Relaxed structures: SrHfO3/KTaO3 on Sr0.5Pb0.5Hf0.5Sn0.5O3(001)

Each layer is strained to the substrate's lattice, and an alloy is one ordered cell. In a superlattice, the layers' middles were held while the interfaces relaxed.

Bulk SrHfO3, strained in its (001) plane, started from a⁻a⁻c⁺ tilts (SrHfO3), relaxed in r2SCAN:
{"group": "Pnma", "cell": {"a": 5.769, "b": 8.176, "c": 5.769}, "sites": [["Hf", "4a", 0, 0, 0], ["O", "4c", 0.0147, 0.25, 0.0687], ["O", "8d", 0.2165, 0.0361, 0.7166], ["Sr", "4c", 0.0257, 0.75, 0.4948]]}

Bulk SrHfO3, strained in its (001) plane, started from a⁻a⁻c⁻ tilts (SrHfO3), relaxed in r2SCAN:
{"group": "C2/c", "cell": {"a": 10.029, "b": 5.769, "c": 5.769, "beta": 124.85}, "sites": [["Hf", "4d", 0.25, 0.25, 0.5], ["O", "4e", 0, 0.2977, 0.25], ["O", "8f", 0.2282, 0.0445, 0.1838], ["Sr", "4e", 0, 0.2551, 0.75]]}

A superlattice of the two layers (13 Hf, 11 K, 72 O, 13 Sr and 11 Ta atoms), relaxed in r2SCAN:
120
Lattice="5.769 0 0 0 5.769 0 0 0 48.3534" pbc="T T T"
K 2.888 0.059 1.996
O 2.821 2.846 2.032
K 5.761 2.938 1.997
O 0.077 5.752 1.959
O 4.359 1.418 3.946
O 4.31 4.312 3.945
Ta 0.011 0.144 3.969
O 1.42 1.421 3.991
Ta 2.881 3.037 3.961
O 1.46 4.317 3.989
O 5.761 5.751 5.941
K 2.889 0.042 5.957
O 2.895 2.86 5.952
K 5.766 2.923 5.956
Ta 0 0 7.92
O 1.442 1.442 7.92
O 4.327 1.442 7.92
Ta 2.885 2.885 7.92
O 1.442 4.327 7.92
O 4.327 4.327 7.92
O 0 0 9.9
K 2.884 0 9.9
K 0 2.885 9.9
O 2.884 2.885 9.9
Ta 0 0 11.88
O 1.442 1.442 11.88
O 4.327 1.442 11.88
Ta 2.885 2.885 11.88
O 1.442 4.327 11.88
O 4.327 4.327 11.88
O 0 0 13.86
K 2.885 0 13.86
K 0 2.884 13.86
O 2.885 2.884 13.86
Ta 0.14 0.001 15.836
O 1.417 1.422 15.831
O 4.303 1.465 15.85
Ta 3.021 2.886 15.838
O 1.418 4.349 15.828
O 4.303 4.306 15.847
K 2.953 0.007 17.789
K 0.078 2.889 17.809
O 2.809 2.888 17.807
O 5.763 5.763 17.818
O 4.306 1.456 19.738
Ta 0.12 0.013 19.804
Ta 3.027 2.901 19.793
O 4.289 4.339 19.761
O 1.453 1.399 19.871
O 1.452 4.373 19.877
O 5.562 0.001 21.715
O 2.992 2.837 21.721
Sr 2.959 0.074 21.823
K 0.049 2.914 21.814
O 1.71 4.568 23.604
O 1.316 1.59 23.717
Hf 2.881 2.882 23.849
Hf 0.053 5.748 23.843
O 4.17 1.26 24.005
O 4.512 4.164 24.078
Sr 2.915 5.65 25.827
O 0.351 0.04 25.876
Sr 5.759 2.747 25.85
O 2.539 2.986 25.875
O 4.129 1.238 27.62
O 4.545 4.112 27.65
Hf 2.898 2.891 27.92
Hf 5.767 5.768 27.92
O 1.25 1.64 28.185
O 1.646 4.525 28.21
Sr 0.034 3.032 29.948
Sr 2.856 0.151 29.953
O 3.281 2.792 29.961
O 5.375 5.69 29.961
O 1.25 1.636 31.705
O 1.635 4.52 31.705
Hf 0 0 32.001
Hf 2.885 2.885 32.001
O 4.134 1.249 32.296
O 4.519 4.133 32.296
O 0.396 0.085 34.045
Sr 5.739 2.736 34.045
O 2.488 2.969 34.045
Sr 2.914 5.621 34.045
O 4.134 1.249 35.793
O 4.519 4.133 35.793
Hf 0 0 36.089
Hf 2.885 2.885 36.089
O 1.25 1.636 36.384
O 1.635 4.52 36.384
Sr 2.855 0.148 38.133
O 3.281 2.8 38.133
Sr 0.03 3.033 38.133
O 5.373 5.684 38.133
O 1.246 1.637 39.888
O 1.638 4.522 39.887
Hf 2.888 2.883 40.171
Hf 5.765 5.767 40.17
O 4.128 1.24 40.468
O 4.526 4.125 40.467
O 0.373 0.078 42.22
Sr 5.744 2.731 42.228
O 2.51 2.968 42.215
Sr 2.909 5.614 42.226
O 4.1 1.207 44.03
O 4.554 4.097 44.038
Hf 2.865 2.87 44.258
Hf 0.018 5.755 44.255
O 1.19 1.686 44.499
O 1.689 4.571 44.504
Sr 2.893 0.067 46.345
O 3.158 2.824 46.297
Sr 5.741 2.944 46.346
O 5.517 5.734 46.329
O 1.41 1.402 48.102
O 1.4 4.362 48.102
Ta 5.74 0.026 48.339
O 4.384 1.429 48.342
Hf 2.882 2.915 48.338
O 4.344 4.382 48.338
